Relaxed surfaces of HfScN2 (C2/m)

Miller indices refer to the conventional cell with roughly a = 10.6 Å, b = 3.2 Å, c = 5.5 Å, beta = 100.0°. A slab's termination, or an adsorbate's site, needn't be the most stable one. Unless it was free, the lattice is the bulk crystal's, which may come from another functional.

A (31-1) slab (8 Hf, 16 N and 8 Sc atoms), relaxed in r2SCAN:
32
Lattice="6.3713 0 0 -3.1696 6.3694 0 0 0 21.8007" pbc="T T F"
N 3.24 0.004 7.502
N 0.006 3.185 7.527
N 3.196 3.182 7.505
N 3.164 6.367 7.532
Sc 1.607 1.579 7.598
Hf 4.769 1.607 7.625
Sc -1.578 4.789 7.582
Hf 1.609 4.765 7.638
N 1.578 1.594 9.739
N 4.801 1.597 9.701
N -1.58 4.777 9.731
N 1.603 4.774 9.714
Sc 3.165 0.012 9.808
Hf -0.001 3.211 9.808
Sc 3.198 3.168 9.817
Hf -3.141 6.35 9.82
Hf 1.607 1.567 11.992
Sc 4.78 1.61 11.983
Sc -1.559 4.765 11.993
Hf 1.578 4.797 11.981
N 0.004 0.003 12.086
N 3.186 0 12.07
N 0.028 3.184 12.062
N 3.176 3.18 12.1
Hf -0.003 0.012 14.162
Sc -0.001 3.199 14.203
Hf 3.208 3.17 14.175
Sc 0.015 6.358 14.219
N 1.6 1.592 14.274
N 4.781 1.595 14.296
N -1.633 4.773 14.299
N 1.644 4.779 14.269

A (31-1) slab with CO added as an adsorbate (1 C, 8 Hf, 16 N, 1 O and 8 Sc atoms), relaxed in r2SCAN with the first 16 atoms held:
34
Lattice="6.3713 0 0 -3.1696 6.3694 0 0 0 21.8007" pbc="T T F"
N 3.24 0.004 6.252
Sc 1.607 1.579 6.348
N 0.006 3.185 6.277
N 3.196 3.182 6.255
Sc -1.578 4.789 6.332
N 3.164 6.367 6.282
Hf 4.769 1.607 6.375
Hf 1.609 4.765 6.388
N 1.578 1.594 8.489
N 4.801 1.597 8.451
N -1.58 4.777 8.481
N 1.603 4.774 8.464
Sc 3.165 0.012 8.558
Hf -0.001 3.211 8.558
Sc 3.198 3.168 8.567
Hf -3.141 6.35 8.57
Sc 4.773 1.621 10.727
Hf 1.599 4.797 10.739
N 3.175 0.001 10.816
Hf 1.605 1.567 10.771
N 0.032 3.198 10.812
Sc -1.579 4.767 10.772
N 0.012 0.001 10.86
N 3.165 3.183 10.869
N 4.797 1.587 12.781
N 1.581 1.597 12.978
Sc 0.003 3.236 12.985
N 1.65 4.745 13.015
N -1.628 4.815 13.04
Sc -0.006 6.358 13.01
Hf 3.185 3.168 13.074
Hf -3.14 6.356 13.06
C 4.608 1.747 14.164
O 5.416 0.917 14.828

A (31-1) slab with CO added as an adsorbate (1 C, 8 Hf, 16 N, 1 O and 8 Sc atoms), relaxed in r2SCAN with the first 16 atoms held:
34
Lattice="6.3713 0 0 -3.1696 6.3694 0 0 0 21.8007" pbc="T T F"
N 3.24 0.004 6.252
Sc 1.607 1.579 6.348
N 0.006 3.185 6.277
N 3.196 3.182 6.255
Sc -1.578 4.789 6.332
N 3.164 6.367 6.282
Hf 4.769 1.607 6.375
Hf 1.609 4.765 6.388
N 1.578 1.594 8.489
N 4.801 1.597 8.451
N -1.58 4.777 8.481
N 1.603 4.774 8.464
Sc 3.165 0.012 8.558
Hf -0.001 3.211 8.558
Sc 3.198 3.168 8.567
Hf -3.141 6.35 8.57
Hf 1.591 4.812 10.749
N 0.002 0.001 10.805
Hf 1.591 1.548 10.766
Sc 4.789 1.599 10.753
N 0.032 3.181 10.809
N 3.173 3.181 10.843
Sc -1.571 4.777 10.762
N 0.014 6.369 10.832
Hf 3.207 3.164 12.922
Hf -0.002 0.015 13.007
N 1.623 1.612 13.007
N 4.764 1.61 13.023
Sc -0.002 3.208 12.951
N -1.614 4.757 13.025
N 1.626 4.762 12.996
Sc 0.016 6.356 12.982
C 0.02 0.107 15.314
O 0.041 0.202 16.455

A (101) slab (8 Hf, 16 N and 8 Sc atoms), relaxed in r2SCAN:
32
Lattice="3.1883 0 0 0 12.7601 0 0 0 21.7957" pbc="T T F"
N 1.594 1.589 7.55
N 1.594 4.838 7.507
N 1.594 7.981 7.499
N 1.594 11.112 7.526
Sc 0 0.016 7.563
Sc 0 3.201 7.585
Hf 0 9.56 7.643
Hf 0 6.369 7.662
N 0 0.01 9.72
N 0 3.167 9.738
N 0 6.372 9.726
N 0 9.583 9.71
Hf 1.594 1.583 9.767
Sc 1.594 4.754 9.797
Sc 1.594 7.975 9.839
Hf 1.594 11.202 9.825
Sc 0 0.03 11.998
Hf 0 3.201 12.028
Hf 0 6.342 11.97
Sc 0 9.57 11.956
N 1.594 1.618 12.057
N 1.594 4.774 12.076
N 1.594 7.961 12.086
N 1.594 11.172 12.069
Hf 1.594 11.175 14.134
Sc 1.594 1.583 14.211
N 0 3.195 14.246
Sc 1.594 4.768 14.233
Hf 1.594 7.984 14.153
N 0 6.432 14.27
N 0 9.563 14.297
N 0 12.707 14.289

A (101) slab with CO added as an adsorbate (1 C, 16 Hf, 32 N, 1 O and 16 Sc atoms), relaxed in r2SCAN with the first 32 atoms held:
66
Lattice="6.3766 0 0 0 12.7601 0 0 0 21.7957" pbc="T T F"
N 1.594 7.981 6.249
N 4.782 7.981 6.249
Sc 0 0.016 6.313
Sc 3.188 0.016 6.313
N 1.594 1.589 6.3
N 4.782 1.589 6.3
Sc 0 3.201 6.335
Sc 3.188 3.201 6.335
N 1.594 4.838 6.257
N 4.782 4.838 6.257
N 1.594 11.112 6.276
N 4.782 11.112 6.276
Hf 0 6.369 6.412
Hf 3.188 6.369 6.412
Hf 0 9.56 6.393
Hf 3.188 9.56 6.393
N 0 0.01 8.47
N 3.188 0.01 8.47
Hf 1.594 1.583 8.517
Hf 4.782 1.583 8.517
N 0 3.167 8.488
N 3.188 3.167 8.488
Sc 1.594 4.754 8.547
Sc 4.782 4.754 8.547
N 0 6.372 8.476
N 3.188 6.372 8.476
N 0 9.583 8.46
N 3.188 9.583 8.46
Sc 1.594 7.975 8.589
Sc 4.782 7.975 8.589
Hf 1.594 11.202 8.575
Hf 4.782 11.202 8.575
Sc 0.003 0.032 10.746
Sc 3.185 0.032 10.746
Hf 0.018 6.361 10.748
Hf 3.17 6.361 10.748
Sc 0.018 9.55 10.73
Sc 3.17 9.55 10.729
N 1.594 1.618 10.811
N 4.783 1.62 10.807
Hf 0.003 3.197 10.776
Hf 3.185 3.197 10.776
N 1.594 4.777 10.832
N 4.783 4.777 10.815
N 1.594 7.955 10.805
N 4.782 7.959 10.848
N 1.594 11.17 10.822
N 4.783 11.171 10.806
Hf 4.782 7.978 12.921
Hf 1.594 11.179 12.889
Hf 4.783 11.17 12.872
Sc 1.594 1.587 12.963
Sc 4.783 1.586 12.96
N 0.002 3.188 12.991
N 3.186 3.187 12.991
Sc 1.594 4.763 12.994
Sc 4.783 4.771 12.975
N 3.214 6.406 12.996
N 6.351 6.406 12.996
Hf 1.593 7.981 13.024
N 3.208 9.583 13.022
N 6.357 9.583 13.022
N 0.002 12.704 13.032
N 3.187 12.705 13.032
C 1.586 7.894 15.318
O 1.58 7.799 16.464

A (101) slab with CO added as an adsorbate (1 C, 16 Hf, 32 N, 1 O and 16 Sc atoms), relaxed in r2SCAN with the first 32 atoms held:
66
Lattice="6.3766 0 0 0 12.7601 0 0 0 21.7957" pbc="T T F"
N 1.594 7.981 6.249
N 4.782 7.981 6.249
Sc 0 0.016 6.313
Sc 3.188 0.016 6.313
N 1.594 1.589 6.3
N 4.782 1.589 6.3
Sc 0 3.201 6.335
Sc 3.188 3.201 6.335
N 1.594 4.838 6.257
N 4.782 4.838 6.257
N 1.594 11.112 6.276
N 4.782 11.112 6.276
Hf 0 6.369 6.412
Hf 3.188 6.369 6.412
Hf 0 9.56 6.393
Hf 3.188 9.56 6.393
N 0 0.01 8.47
N 3.188 0.01 8.47
Hf 1.594 1.583 8.517
Hf 4.782 1.583 8.517
N 0 3.167 8.488
N 3.188 3.167 8.488
Sc 1.594 4.754 8.547
Sc 4.782 4.754 8.547
N 0 6.372 8.476
N 3.188 6.372 8.476
N 0 9.583 8.46
N 3.188 9.583 8.46
Sc 1.594 7.975 8.589
Sc 4.782 7.975 8.589
Hf 1.594 11.202 8.575
Hf 4.782 11.202 8.575
Sc 3.19 0.033 10.745
Sc 6.376 0.036 10.743
Sc 3.187 9.534 10.743
Sc 6.369 9.548 10.738
N 1.595 1.616 10.805
N 4.78 1.616 10.805
Hf 3.19 3.197 10.773
Hf 6.376 3.194 10.771
N 1.593 4.776 10.816
N 4.782 4.779 10.823
Hf 3.186 6.371 10.766
Hf 6.367 6.356 10.766
N 4.78 7.954 10.845
N 1.598 11.171 10.807
N 4.778 11.167 10.813
N 1.594 7.954 10.854
N 0.015 6.294 12.921
N 0.009 9.679 12.939
Hf 1.595 11.177 12.875
Hf 4.784 11.178 12.883
Sc 1.594 1.593 12.959
Sc 4.783 1.593 12.961
N 3.191 3.176 12.984
N 6.376 3.172 12.984
Sc 1.595 4.764 12.983
Sc 4.784 4.764 12.993
N 3.178 6.419 13.007
N 3.18 9.578 13.032
N 3.19 12.713 13.023
N 6.376 12.713 13.024
Hf 1.532 7.976 13.071
Hf 4.822 7.981 13.075
C 6.2 7.969 14.813
O 0.92 7.967 15.329

A (101) slab with CO added as an adsorbate (1 C, 16 Hf, 32 N, 1 O and 16 Sc atoms), relaxed in r2SCAN with the first 32 atoms held:
66
Lattice="6.3766 0 0 0 12.7601 0 0 0 21.7957" pbc="T T F"
N 1.594 7.981 6.249
N 4.782 7.981 6.249
Sc 0 0.016 6.313
Sc 3.188 0.016 6.313
N 1.594 1.589 6.3
N 4.782 1.589 6.3
Sc 0 3.201 6.335
Sc 3.188 3.201 6.335
N 1.594 4.838 6.257
N 4.782 4.838 6.257
N 1.594 11.112 6.276
N 4.782 11.112 6.276
Hf 0 6.369 6.412
Hf 3.188 6.369 6.412
Hf 0 9.56 6.393
Hf 3.188 9.56 6.393
N 0 0.01 8.47
N 3.188 0.01 8.47
Hf 1.594 1.583 8.517
Hf 4.782 1.583 8.517
N 0 3.167 8.488
N 3.188 3.167 8.488
Sc 1.594 4.754 8.547
Sc 4.782 4.754 8.547
N 0 6.372 8.476
N 3.188 6.372 8.476
N 0 9.583 8.46
N 3.188 9.583 8.46
Sc 1.594 7.975 8.589
Sc 4.782 7.975 8.589
Hf 1.594 11.202 8.575
Hf 4.782 11.202 8.575
Hf 0.004 6.34 10.725
Hf 3.179 6.334 10.721
Sc 0.001 9.571 10.706
Sc 3.19 9.568 10.71
Sc 3.199 0.036 10.755
Sc 6.369 0.037 10.763
N 1.603 1.61 10.813
N 4.786 1.627 10.81
Hf 0 3.197 10.763
Hf 3.193 3.201 10.816
N 1.596 4.777 10.841
N 4.776 4.782 10.835
N 1.594 7.961 10.837
N 4.781 7.961 10.842
N 1.596 11.171 10.818
N 4.782 11.174 10.824
N 0.014 3.19 12.846
Hf 1.59 7.983 12.905
Hf 4.784 7.987 12.906
Hf 1.594 11.164 12.882
Hf 4.786 11.174 12.889
Sc 1.628 1.529 12.994
N 3.174 3.197 12.975
Sc 4.737 4.806 13.035
N 3.182 6.43 13.041
N 6.371 6.454 12.987
N 0.001 9.564 13.04
N 3.188 9.564 13.04
N 0.009 12.678 13.019
Sc 4.792 1.593 13.133
N 3.197 12.705 13.058
Sc 1.605 4.799 13.16
C 6.214 3.06 14.223
O 0.548 3.942 14.895
